Relaxed structures: amorphous P0.7Zr0.3O2.35 on 4H-SiC

The learned potential PET-MAD made the insulator by melting and quenching. DFT then relaxed each cell, the stacks only partly.

A periodic stack with two interfaces, and hydrogen caps where the channel is cut (C120H24O80P20Si120Zr9), relaxed in r2SCAN:
373
Lattice="9.2284 5.328 0 -9.2284 5.328 0 0 0 48.8432" pbc="T T T"
Si -1.544 2.64 0.021
Si 0.022 5.297 0.031
Si 6.173 5.342 0.014
Si -6.198 5.378 0.025
Si -1.536 7.976 0.017
Si 4.6 7.972 -0.003
Si 1.555 2.667 0.11
Si 3.059 5.302 0.097
C -1.56 4.444 0.529
C 0.05 7.106 0.523
C -3.088 1.785 0.643
C 0.006 1.778 0.644
C -4.652 4.426 0.601
C 4.628 4.434 0.562
C -3.066 7.095 0.608
C 3.083 7.083 0.642
C -1.542 9.751 0.638
C 1.502 9.77 0.587
C 3.083 1.804 0.684
C 1.53 4.434 0.73
Si -3.083 1.78 2.522
Si 0.004 1.773 2.529
Si 3.081 1.782 2.535
Si -4.619 4.437 2.493
Si -1.547 4.441 2.483
Si 4.621 4.434 2.498
Si -3.079 7.1 2.494
Si 0.015 7.106 2.487
Si 3.076 7.103 2.526
Si -1.539 9.762 2.519
Si 1.527 9.766 2.499
Si 1.536 4.438 2.569
C -1.538 0.888 3.142
C 1.538 0.888 3.142
C -6.152 3.552 3.142
C -3.076 3.552 3.142
C 0 3.552 3.142
C 3.076 3.552 3.142
C 6.152 3.552 3.142
C -4.614 6.216 3.142
C -1.538 6.216 3.142
C 1.538 6.216 3.142
C 4.614 6.216 3.142
C 0 8.88 3.142
Si -1.538 0.888 5.036
Si 1.538 0.888 5.036
Si -6.152 3.552 5.036
Si -3.076 3.552 5.036
Si 0 3.552 5.036
Si 3.076 3.552 5.036
Si 6.152 3.552 5.036
Si -4.614 6.216 5.036
Si -1.538 6.216 5.036
Si 1.538 6.216 5.036
Si 4.614 6.216 5.036
Si 0 8.88 5.036
C -3.076 1.776 5.666
C 0 1.776 5.666
C 3.076 1.776 5.666
C -7.69 4.44 5.666
C -4.614 4.44 5.666
C -1.538 4.44 5.666
C 1.538 4.44 5.666
C 4.614 4.44 5.666
C 7.69 4.44 5.666
C -3.076 7.104 5.666
C 0 7.104 5.666
C 3.076 7.104 5.666
Si -3.076 1.776 7.554
Si 0 1.776 7.554
Si 3.076 1.776 7.554
Si -7.69 4.44 7.554
Si -4.614 4.44 7.554
Si -1.538 4.44 7.554
Si 1.538 4.44 7.554
Si 4.614 4.44 7.554
Si 7.69 4.44 7.554
Si -3.076 7.104 7.554
Si 0 7.104 7.554
Si 3.076 7.104 7.554
C 0 0 8.178
C -4.614 2.664 8.178
C -1.538 2.664 8.178
C 1.538 2.664 8.178
C 4.614 2.664 8.178
C -6.152 5.328 8.178
C -3.076 5.328 8.178
C 0 5.328 8.178
C 3.076 5.328 8.178
C 6.152 5.328 8.178
C -1.538 7.992 8.178
C 1.538 7.992 8.178
Si 0 0 10.071
Si -4.614 2.664 10.071
Si -1.538 2.664 10.071
Si 1.538 2.664 10.071
Si 4.614 2.664 10.071
Si -6.152 5.328 10.071
Si -3.076 5.328 10.071
Si 0 5.328 10.071
Si 3.076 5.328 10.071
Si 6.152 5.328 10.071
Si -1.538 7.992 10.071
Si 1.538 7.992 10.071
C -3.076 1.776 10.702
C 0 1.776 10.702
C 3.076 1.776 10.702
C -7.69 4.44 10.702
C -4.614 4.44 10.702
C -1.538 4.44 10.702
C 1.538 4.44 10.702
C 4.614 4.44 10.702
C 7.69 4.44 10.702
C -3.076 7.104 10.702
C 0 7.104 10.702
C 3.076 7.104 10.702
H -3.076 1.776 11.772
H 0 1.776 11.772
H 3.076 1.776 11.772
H -7.69 4.44 11.772
H -4.614 4.44 11.772
H -1.538 4.44 11.772
H 1.538 4.44 11.772
H 4.614 4.44 11.772
H 7.69 4.44 11.772
H -3.076 7.104 11.772
H 0 7.104 11.772
H 3.076 7.104 11.772
H -3.076 1.776 15.632
H 0 1.776 15.632
H 3.076 1.776 15.632
H -7.69 4.44 15.632
H -4.614 4.44 15.632
H -1.538 4.44 15.632
H 1.538 4.44 15.632
H 4.614 4.44 15.632
H 7.69 4.44 15.632
H -3.076 7.104 15.632
H 0 7.104 15.632
H 3.076 7.104 15.632
C -3.076 1.776 16.702
C 0 1.776 16.702
C 3.076 1.776 16.702
C -7.69 4.44 16.702
C -4.614 4.44 16.702
C -1.538 4.44 16.702
C 1.538 4.44 16.702
C 4.614 4.44 16.702
C 7.69 4.44 16.702
C -3.076 7.104 16.702
C 0 7.104 16.702
C 3.076 7.104 16.702
Si 0 0 17.333
Si -4.614 2.664 17.333
Si -1.538 2.664 17.333
Si 1.538 2.664 17.333
Si 4.614 2.664 17.333
Si -6.152 5.328 17.333
Si -3.076 5.328 17.333
Si 0 5.328 17.333
Si 3.076 5.328 17.333
Si 6.152 5.328 17.333
Si -1.538 7.992 17.333
Si 1.538 7.992 17.333
C 0 0 19.227
C -4.614 2.664 19.227
C -1.538 2.664 19.227
C 1.538 2.664 19.227
C 4.614 2.664 19.227
C -6.152 5.328 19.227
C -3.076 5.328 19.227
C 0 5.328 19.227
C 3.076 5.328 19.227
C 6.152 5.328 19.227
C -1.538 7.992 19.227
C 1.538 7.992 19.227
Si -3.076 1.776 19.85
Si 0 1.776 19.85
Si 3.076 1.776 19.85
Si -7.69 4.44 19.85
Si -4.614 4.44 19.85
Si -1.538 4.44 19.85
Si 1.538 4.44 19.85
Si 4.614 4.44 19.85
Si 7.69 4.44 19.85
Si -3.076 7.104 19.85
Si 0 7.104 19.85
Si 3.076 7.104 19.85
C -3.076 1.776 21.738
C 0 1.776 21.738
C 3.076 1.776 21.738
C -7.69 4.44 21.738
C -4.614 4.44 21.738
C -1.538 4.44 21.738
C 1.538 4.44 21.738
C 4.614 4.44 21.738
C 7.69 4.44 21.738
C -3.076 7.104 21.738
C 0 7.104 21.738
C 3.076 7.104 21.738
Si -1.538 0.888 22.369
Si 1.538 0.888 22.369
Si -6.152 3.552 22.369
Si -3.076 3.552 22.369
Si 0 3.552 22.369
Si 3.076 3.552 22.369
Si 6.152 3.552 22.369
Si -4.614 6.216 22.369
Si -1.538 6.216 22.369
Si 1.538 6.216 22.369
Si 4.614 6.216 22.369
Si 0 8.88 22.369
C -1.538 0.888 24.262
C 1.538 0.888 24.262
C -6.152 3.552 24.262
C -3.076 3.552 24.262
C 0 3.552 24.262
C 3.076 3.552 24.262
C 6.152 3.552 24.262
C -4.614 6.216 24.262
C -1.538 6.216 24.262
C 1.538 6.216 24.262
C 4.614 6.216 24.262
C 0 8.88 24.262
Si -0.001 1.768 24.862
Si 3.07 1.785 24.892
Si -4.614 4.44 24.895
Si -1.541 4.446 24.866
Si 1.55 4.435 24.906
Si 4.623 4.434 24.908
Si -3.078 7.112 24.931
Si -0.001 7.111 24.882
Si 3.078 7.102 24.896
Si 6.148 7.1 24.905
Si -1.542 9.76 24.89
Si 1.543 9.758 24.9
C -0.018 1.748 26.732
C -1.536 4.453 26.738
C -0.001 7.112 26.741
C -3.078 1.78 26.829
C 3.047 1.795 26.788
C 1.564 4.422 26.829
C 4.644 4.426 26.787
C -4.606 4.452 26.787
C 3.087 7.097 26.764
C 1.559 9.745 26.79
C -1.543 9.753 26.756
C -3.085 7.116 26.889
Si -1.525 2.682 27.287
Si 0.019 5.343 27.331
Si 1.477 2.629 27.366
Si -6.153 5.342 27.383
Si -3.064 5.318 27.401
Si 1.555 7.952 27.419
Si 4.588 8.003 27.419
Si -0.002 10.602 27.375
Si 4.566 2.682 27.481
Si 3.145 5.342 27.454
Si 6.18 5.309 27.452
Si -1.5 8.014 27.458
O 0.03 5.39 28.946
O -4.722 2.775 29.04
O -1.328 2.846 28.955
O 3.413 5.388 29.031
O -6.113 5.557 28.989
O 1.503 7.759 29.034
O -0.055 10.543 28.968
O 1.159 2.395 29.124
O 4.331 2.722 29.142
O -2.978 5.215 29.051
O 6.26 5.232 29.09
O -1.299 8.066 29.111
P -0.203 2.485 29.924
Zr 0.07 6.902 30.183
Zr 4.661 4.576 30.498
Zr -5.906 6.746 30.519
Zr 7.995 4.72 30.587
P -2.921 5.287 30.609
O -0.681 1.419 30.84
O 0.003 3.686 30.914
O 2.497 3.895 30.925
O -1.657 5.964 31.047
Zr 4.33 8.119 30.968
O -4.138 6.089 31.059
O -3.139 3.873 31.175
O 6.388 3.881 31.183
O -6.399 4.621 31.31
O 0.492 8.784 31.318
O 4.774 6.329 31.405
P 1.257 4.316 31.639
O 1.002 5.772 31.759
O 1.805 1.517 31.978
P 1.815 9.088 32.086
O 4.235 2.847 32.223
O 2.619 7.826 32.304
O 8.297 5.121 32.727
O 1.175 3.645 33.1
P 1.607 2.129 33.334
O 1.394 9.784 33.425
P 4.306 2.944 33.737
P -0.037 10.456 33.924
O 0.504 1.4 34.099
O 2.88 2.162 34.202
O -3.896 7.153 34.224
O 4.419 4.226 34.401
O -2.079 5.726 35.187
O -0.412 9.98 35.233
P -3.111 6.676 35.525
O -2.584 8.056 36.193
O -4.228 6.171 36.517
O -6.373 6.711 37.794
P -2.687 8.277 37.756
P -4.937 6.663 37.932
O -4.245 8.152 38.012
O 6.931 4.312 38.228
O -1.938 7.146 38.426
O 6.077 6.98 38.465
O -4.238 5.915 39.05
O -2.405 3.958 39.287
P -3.132 2.669 39.596
O 2.198 7.531 39.758
Zr 6.129 5.348 39.901
O -4.629 3.07 40.03
Zr -2.346 5.85 39.999
O 4.195 5.922 40.03
P 3.48 7.255 40.382
O -2.562 1.85 40.765
O 5.089 3.656 40.887
O -0.955 7.221 41.007
O -0.919 4.87 41.348
O -3.463 6.05 41.739
O 6.901 4.845 41.858
P -0.478 6.168 42.011
O 3.423 7.191 41.972
P 5.635 4.097 42.246
O 0.892 6.222 42.638
O 2.405 3.847 42.973
O 4.713 4.964 43.114
P -3.044 6.594 43.085
O -3.347 8.131 43.141
Zr 2.874 5.877 43.317
O -1.494 6.402 43.295
O 0.684 2.191 43.988
P 1.965 2.863 44.048
O -3.704 5.996 44.286
O 3.127 2.153 44.745
O -1.719 8.975 44.938
O -1.67 1.013 45.092
O 3.137 6.958 45.143
O 1.7 4.352 45.206
O -5.608 4.062 45.458
O 0.18 7.204 45.486
P -0.965 8.054 45.758
Zr -4.961 6.157 45.968
P 3.311 8.098 46.142
P -1.596 0.932 46.523
P 1.579 4.378 46.699
O -3.398 5.391 47.144
O 2.042 8.141 47.136
O -1.546 2.365 47.237
O 0.291 5.083 47.213
O 6.403 5.508 47.228
O 8.9 5.494 47.19
O -4.666 7.816 47.175
O 4.479 7.777 47.181
O -1.525 7.961 47.207
O 1.56 2.936 47.279
O 2.801 5.151 47.283
O -6.353 5.6 47.301
Si -3.148 5.336 48.729
Si 9.189 5.344 48.835
Si -4.611 7.96 48.771
Si 1.637 8.02 48.768

A periodic stack with two interfaces, and hydrogen caps where the channel is cut (C120H24O80P20Si120Zr9), relaxed in r2SCAN:
373
Lattice="9.2284 5.328 0 -9.2284 5.328 0 0 0 45.4564" pbc="T T T"
Si 1.554 2.665 -0.004
Si -9.201 5.32 0.031
Si -3.056 5.304 0
Si 0.007 5.278 0.015
Si 3.04 5.351 0.028
Si -4.622 7.961 0.023
Si -1.551 7.972 0.02
Si -6.16 5.302 0.078
Si 1.55 8.014 0.052
C 7.682 4.444 0.544
C -0.003 1.77 0.581
C -4.614 4.44 0.621
C 4.611 4.431 0.554
C -6.147 7.084 0.629
C -3.081 7.1 0.627
C 0.003 7.093 0.579
C 6.145 7.099 0.635
C -1.532 4.426 0.659
C 1.536 4.426 0.679
C 3.067 7.121 0.652
C 1.534 9.765 0.712
Si -0.003 1.777 2.493
Si -4.611 4.437 2.509
Si -1.536 4.433 2.516
Si 1.535 4.435 2.527
Si 4.617 4.439 2.482
Si 7.685 4.446 2.482
Si -6.15 7.101 2.52
Si -3.077 7.102 2.515
Si 0.003 7.099 2.503
Si 3.075 7.108 2.52
Si 6.152 7.102 2.499
Si 1.538 9.766 2.555
C -1.538 0.888 3.142
C 1.538 0.888 3.142
C -6.152 3.552 3.142
C -3.076 3.552 3.142
C 0 3.552 3.142
C 3.076 3.552 3.142
C 6.152 3.552 3.142
C -4.614 6.216 3.142
C -1.538 6.216 3.142
C 1.538 6.216 3.142
C 4.614 6.216 3.142
C 0 8.88 3.142
Si -1.538 0.888 5.036
Si 1.538 0.888 5.036
Si -6.152 3.552 5.036
Si -3.076 3.552 5.036
Si 0 3.552 5.036
Si 3.076 3.552 5.036
Si 6.152 3.552 5.036
Si -4.614 6.216 5.036
Si -1.538 6.216 5.036
Si 1.538 6.216 5.036
Si 4.614 6.216 5.036
Si 0 8.88 5.036
C -3.076 1.776 5.666
C 0 1.776 5.666
C 3.076 1.776 5.666
C -7.69 4.44 5.666
C -4.614 4.44 5.666
C -1.538 4.44 5.666
C 1.538 4.44 5.666
C 4.614 4.44 5.666
C 7.69 4.44 5.666
C -3.076 7.104 5.666
C 0 7.104 5.666
C 3.076 7.104 5.666
Si -3.076 1.776 7.554
Si 0 1.776 7.554
Si 3.076 1.776 7.554
Si -7.69 4.44 7.554
Si -4.614 4.44 7.554
Si -1.538 4.44 7.554
Si 1.538 4.44 7.554
Si 4.614 4.44 7.554
Si 7.69 4.44 7.554
Si -3.076 7.104 7.554
Si 0 7.104 7.554
Si 3.076 7.104 7.554
C 0 0 8.178
C -4.614 2.664 8.178
C -1.538 2.664 8.178
C 1.538 2.664 8.178
C 4.614 2.664 8.178
C -6.152 5.328 8.178
C -3.076 5.328 8.178
C 0 5.328 8.178
C 3.076 5.328 8.178
C 6.152 5.328 8.178
C -1.538 7.992 8.178
C 1.538 7.992 8.178
Si 0 0 10.071
Si -4.614 2.664 10.071
Si -1.538 2.664 10.071
Si 1.538 2.664 10.071
Si 4.614 2.664 10.071
Si -6.152 5.328 10.071
Si -3.076 5.328 10.071
Si 0 5.328 10.071
Si 3.076 5.328 10.071
Si 6.152 5.328 10.071
Si -1.538 7.992 10.071
Si 1.538 7.992 10.071
C -3.076 1.776 10.702
C 0 1.776 10.702
C 3.076 1.776 10.702
C -7.69 4.44 10.702
C -4.614 4.44 10.702
C -1.538 4.44 10.702
C 1.538 4.44 10.702
C 4.614 4.44 10.702
C 7.69 4.44 10.702
C -3.076 7.104 10.702
C 0 7.104 10.702
C 3.076 7.104 10.702
H -3.076 1.776 11.772
H 0 1.776 11.772
H 3.076 1.776 11.772
H -7.69 4.44 11.772
H -4.614 4.44 11.772
H -1.538 4.44 11.772
H 1.538 4.44 11.772
H 4.614 4.44 11.772
H 7.69 4.44 11.772
H -3.076 7.104 11.772
H 0 7.104 11.772
H 3.076 7.104 11.772
H -3.076 1.776 15.632
H 0 1.776 15.632
H 3.076 1.776 15.632
H -7.69 4.44 15.632
H -4.614 4.44 15.632
H -1.538 4.44 15.632
H 1.538 4.44 15.632
H 4.614 4.44 15.632
H 7.69 4.44 15.632
H -3.076 7.104 15.632
H 0 7.104 15.632
H 3.076 7.104 15.632
C -3.076 1.776 16.702
C 0 1.776 16.702
C 3.076 1.776 16.702
C -7.69 4.44 16.702
C -4.614 4.44 16.702
C -1.538 4.44 16.702
C 1.538 4.44 16.702
C 4.614 4.44 16.702
C 7.69 4.44 16.702
C -3.076 7.104 16.702
C 0 7.104 16.702
C 3.076 7.104 16.702
Si 0 0 17.333
Si -4.614 2.664 17.333
Si -1.538 2.664 17.333
Si 1.538 2.664 17.333
Si 4.614 2.664 17.333
Si -6.152 5.328 17.333
Si -3.076 5.328 17.333
Si 0 5.328 17.333
Si 3.076 5.328 17.333
Si 6.152 5.328 17.333
Si -1.538 7.992 17.333
Si 1.538 7.992 17.333
C 0 0 19.227
C -4.614 2.664 19.227
C -1.538 2.664 19.227
C 1.538 2.664 19.227
C 4.614 2.664 19.227
C -6.152 5.328 19.227
C -3.076 5.328 19.227
C 0 5.328 19.227
C 3.076 5.328 19.227
C 6.152 5.328 19.227
C -1.538 7.992 19.227
C 1.538 7.992 19.227
Si -3.076 1.776 19.85
Si 0 1.776 19.85
Si 3.076 1.776 19.85
Si -7.69 4.44 19.85
Si -4.614 4.44 19.85
Si -1.538 4.44 19.85
Si 1.538 4.44 19.85
Si 4.614 4.44 19.85
Si 7.69 4.44 19.85
Si -3.076 7.104 19.85
Si 0 7.104 19.85
Si 3.076 7.104 19.85
C -3.076 1.776 21.738
C 0 1.776 21.738
C 3.076 1.776 21.738
C -7.69 4.44 21.738
C -4.614 4.44 21.738
C -1.538 4.44 21.738
C 1.538 4.44 21.738
C 4.614 4.44 21.738
C 7.69 4.44 21.738
C -3.076 7.104 21.738
C 0 7.104 21.738
C 3.076 7.104 21.738
Si -1.538 0.888 22.369
Si 1.538 0.888 22.369
Si -6.152 3.552 22.369
Si -3.076 3.552 22.369
Si 0 3.552 22.369
Si 3.076 3.552 22.369
Si 6.152 3.552 22.369
Si -4.614 6.216 22.369
Si -1.538 6.216 22.369
Si 1.538 6.216 22.369
Si 4.614 6.216 22.369
Si 0 8.88 22.369
C -1.538 0.888 24.262
C 1.538 0.888 24.262
C -6.152 3.552 24.262
C -3.076 3.552 24.262
C 0 3.552 24.262
C 3.076 3.552 24.262
C 6.152 3.552 24.262
C -4.614 6.216 24.262
C -1.538 6.216 24.262
C 1.538 6.216 24.262
C 4.614 6.216 24.262
C 0 8.88 24.262
Si 0.001 1.779 24.846
Si -4.62 4.435 24.832
Si -3.077 1.779 24.889
Si 3.079 1.781 24.916
Si -1.538 4.432 24.878
Si 1.529 4.445 24.933
Si 4.615 4.431 24.904
Si 7.687 4.453 24.878
Si -3.072 7.098 24.869
Si -0.003 7.107 24.883
Si 3.073 7.098 24.913
Si 1.538 9.765 24.9
C 0.008 1.787 26.674
C -4.645 4.429 26.658
C -3.085 1.798 26.784
C -1.554 4.419 26.768
C 4.619 4.407 26.796
C 7.678 4.484 26.76
C -3.053 7.07 26.758
C -0.023 7.126 26.775
C 3.061 7.086 26.837
C 1.527 9.766 26.825
C 3.086 1.786 26.883
C 1.499 4.461 26.896
Si -3.12 5.262 27.302
Si -1.553 8.048 27.318
Si -0.014 0.052 27.352
Si -1.511 2.639 27.359
Si -4.63 2.689 27.355
Si 1.488 2.654 27.426
Si -6.133 5.298 27.381
Si -0.094 5.37 27.44
Si 6.125 5.364 27.428
Si -4.541 7.961 27.424
Si 1.506 7.98 27.433
Si 3.096 5.295 27.498
O -3.365 5.051 28.922
O -0.047 0.334 28.97
O -1.276 2.516 28.99
O -4.658 2.944 29
O -5.879 5.128 29.01
O 5.995 5.44 29.029
O -0.504 5.601 29.018
O -1.701 8.297 28.971
O 1.226 2.486 29.055
O 3.256 5.195 29.106
O -4.167 7.809 29.105
O 1.343 7.889 29.054
P -0.055 1.752 29.713
P -4.617 4.394 29.674
P -2.827 7.923 29.974
Zr 4.679 5.155 30.543
P -0.87 5.743 30.559
O -2.274 6.61 30.568
P 1.086 8.031 30.613
O 6.036 3.581 31.037
O 0.272 6.719 31.015
O 0.464 9.262 31.031
O -0.088 1.698 31.147
O -4.574 4.47 31.109
O 2.513 7.709 31.138
O -1.009 4.503 31.267
O 4.807 6.896 31.564
O 3.044 5.363 31.901
P 3.369 6.835 32.189
O -1.617 6.823 33.122
O 3.151 7.44 33.516
O -2.91 3.243 34.407
P -0.946 6.581 34.396
O 0.527 6.572 34.554
O 2.687 5.055 35.091
O -1.465 5.237 35.133
O 6.504 4.753 35.174
P -2.784 4.402 35.377
O -0.72 1.866 35.51
O -1.573 7.729 35.471
O 4.019 2.868 35.621
O 1.498 2.961 35.551
Zr 2.573 7.176 35.586
O -3.956 5.31 35.662
O 1.125 8.737 35.652
P 2.899 3.772 35.827
O 4.51 6.749 35.822
Zr 6.382 6.893 35.834
O -7.966 5.811 36.014
P -2.07 9.052 36.027
P 0.578 1.921 36.235
P 0.757 9.776 36.637
O -2.635 3.627 36.744
O -0.843 9.823 36.663
O -5.828 3.495 36.772
O -2.988 8.684 37.24
O 1.632 6.362 37.271
O 2.817 4.141 37.429
Zr -4.48 4.465 37.626
O 0.556 2.119 37.71
O 6.537 6.449 37.836
O 1.078 9.7 38.092
P 1.967 5.226 38.198
O -2.778 6.295 38.161
P -2.753 7.728 38.525
O -4.041 2.939 38.923
O 0.814 4.572 38.883
P -2.885 1.942 39.139
O -5.326 5.767 39.135
O -1.573 8.342 39.231
O -1.608 2.787 39.348
O 2.982 5.793 39.291
O -4.16 8.044 39.314
Zr 0.322 2.623 39.734
P -5.342 7.089 39.831
O 2.577 2.474 39.854
O 1.792 7.933 39.886
O 0.147 0.669 40.145
Zr 0.325 9.423 40.057
O 6.135 6.354 40.344
P 2.498 6.754 40.508
O 1.527 5.924 41.318
O 3.724 7.077 41.306
O -4.906 6.857 41.396
O 0.082 3.599 41.538
O -3.063 3.404 41.634
O -0.723 8.764 41.714
O -7.554 4.493 41.77
O -1.683 6.421 41.751
O 3.703 3.887 41.952
O -3.132 8.49 41.968
P 4.623 2.784 42.322
Zr 5.507 7.026 42.337
P -1.71 7.811 42.296
Zr -1.694 4.383 42.524
Zr 1.673 4.383 42.675
P -7.637 4.462 43.246
O 6.076 5.517 43.717
O -1.662 2.722 43.804
O 1.685 2.737 43.847
O 0.042 5.126 43.832
O -8.909 5.189 43.823
O -4.631 7.705 43.789
O -1.595 7.892 43.824
O 4.574 7.952 43.848
O 1.542 8.331 43.839
O -6.391 5.178 43.867
O -2.932 5.293 43.864
O 2.853 5.45 43.898
Si 6.131 5.373 45.33
Si -1.567 2.663 45.422
Si 4.611 7.985 45.446
